Relaxed surfaces of ZrS2Se2Hf (P3m1)

Miller indices refer to the conventional cell with roughly a = 3.7 Å, c = 12.0 Å. A slab's termination, or an adsorbate's site, needn't be the most stable one. Unless it was free, the lattice is the bulk crystal's, which may come from another functional.

A (0001) slab (1 Hf, 2 S, 2 Se and 1 Zr atoms), relaxed in r2SCAN+rVV10 with the first 2 atoms held:
6
Lattice="3.7105 0 0 -1.8553 3.2134 0 0 0 24.0416" pbc="T T F"
S 0 2.142 10.475
Se 1.855 1.071 13.516
Se 1.855 1.071 7.501
Hf 0 0 9.098
Zr 0 0 15.141
S 0 2.142 16.54

A (11-20) slab (7 Hf, 14 S, 14 Se and 7 Zr atoms), relaxed in r2SCAN+rVV10:
42
Lattice="6.4268 0 0 0 12.0781 0 0 0 26.1316" pbc="T T F"
Se 4.414 4.773 7.177
Se 4.391 10.746 7.154
S 1.991 1.296 7.392
S 1.973 7.323 7.454
Zr 0.006 0.003 7.775
Hf 0.009 6.054 7.877
Zr 3.204 0.001 9.134
Hf 3.208 6.038 9.168
Se 1.09 10.396 9.344
S 5.354 1.419 9.419
Se 1.108 4.36 9.387
S 5.342 7.451 9.493
Se 4.264 10.455 11.15
S 2.159 1.321 11.179
Se 4.275 4.425 11.157
S 2.159 7.333 11.203
Hf 0.007 5.979 11.299
Zr 6.424 12.033 11.271
S 5.361 1.379 13.066
Se 1.085 4.343 13.066
Hf 3.22 5.972 13.066
S 5.359 7.39 13.066
Se 1.071 10.382 13.066
Zr 3.21 12.033 13.066
Hf 0.007 5.979 14.832
S 2.159 7.333 14.929
Zr 6.424 12.033 14.861
S 2.159 1.321 14.952
Se 4.275 4.425 14.974
Se 4.264 10.455 14.982
S 5.342 7.451 16.639
S 5.354 1.419 16.713
Se 1.108 4.36 16.744
Se 1.09 10.396 16.787
Zr 3.204 0.001 16.997
Hf 3.208 6.038 16.963
Hf 0.009 6.054 18.254
Zr 0.006 0.003 18.356
S 1.991 1.296 18.74
S 1.973 7.323 18.678
Se 4.414 4.773 18.955
Se 4.391 10.746 18.977

A (10-16) slab (7 Hf, 14 S, 14 Se and 7 Zr atoms), relaxed in r2SCAN+rVV10 with the first 18 atoms held:
42
Lattice="3.7105 0 0 0 22.7512 0 0 0 28.9373" pbc="T T F"
Se 0 6.952 12.638
Se 1.855 18.315 12.618
S 1.855 0.801 12.908
Hf 0 9.616 12.855
S 0 12.162 12.885
Zr 1.855 20.994 12.86
Se 1.855 4.229 14.344
Se 0 15.592 14.324
Hf 1.855 6.893 14.561
S 1.855 9.439 14.591
Zr 0 18.271 14.565
S 0 20.829 14.614
Se 0 1.505 16.05
Se 1.855 12.869 16.03
Hf 0 4.169 16.267
S 0 6.716 16.296
Zr 1.855 15.548 16.271
S 1.855 18.106 16.32
Se 0 4.668 7.993
Se 1.855 15.94 8.037
Se 1.855 1.117 9.166
Se 0 12.45 9.192
Zr 1.855 3.69 9.474
Hf 0 14.997 9.511
Se 1.855 9.68 10.927
Se 0 21.07 10.906
Zr 0 1.013 11.177
Hf 1.855 12.349 11.177
S 0 3.518 11.313
S 1.855 14.834 11.328
Hf 1.855 1.453 17.945
Se 0 10.127 17.852
Se 1.855 21.566 17.89
S 1.855 4.007 17.998
Zr 0 12.783 17.951
S 0 15.359 18.023
S 0 1.456 19.746
S 1.855 12.734 19.775
Zr 1.855 10.271 19.882
Hf 0 21.773 19.893
S 0 9.598 21.314
S 1.855 21.181 21.335

A (10-14) slab (5 Hf, 10 S, 10 Se and 5 Zr atoms), relaxed in r2SCAN+rVV10 with the first 12 atoms held:
30
Lattice="3.7105 0 0 0 17.638 0 0 0 27.4742" pbc="T T F"
Zr 0 3.588 11.62
Hf 0 12.403 11.616
Se 0 0.913 11.901
Se 0 9.748 11.918
S 1.855 3.765 13.373
S 1.855 12.566 13.353
Zr 1.855 1.246 13.82
Hf 1.855 10.062 13.816
Se 1.855 7.406 14.119
Se 1.855 16.209 14.101
S 0 1.424 15.573
S 0 10.224 15.553
Se 0 6.525 7.763
Se 0 15.285 7.819
Zr 1.855 5.872 9.413
Hf 1.855 14.663 9.454
Se 1.855 3.287 9.631
Se 1.855 12.101 9.655
S 0 6.076 11.25
S 0 14.869 11.269
Hf 0 7.705 15.986
Zr 0 16.509 16.001
Se 0 13.891 16.448
Se 0 5.112 16.453
S 1.855 8.067 17.756
S 1.855 16.839 17.799
Hf 1.855 5.708 18.378
Zr 1.855 14.45 18.408
S 0 5.415 19.907
S 0 14.088 19.946
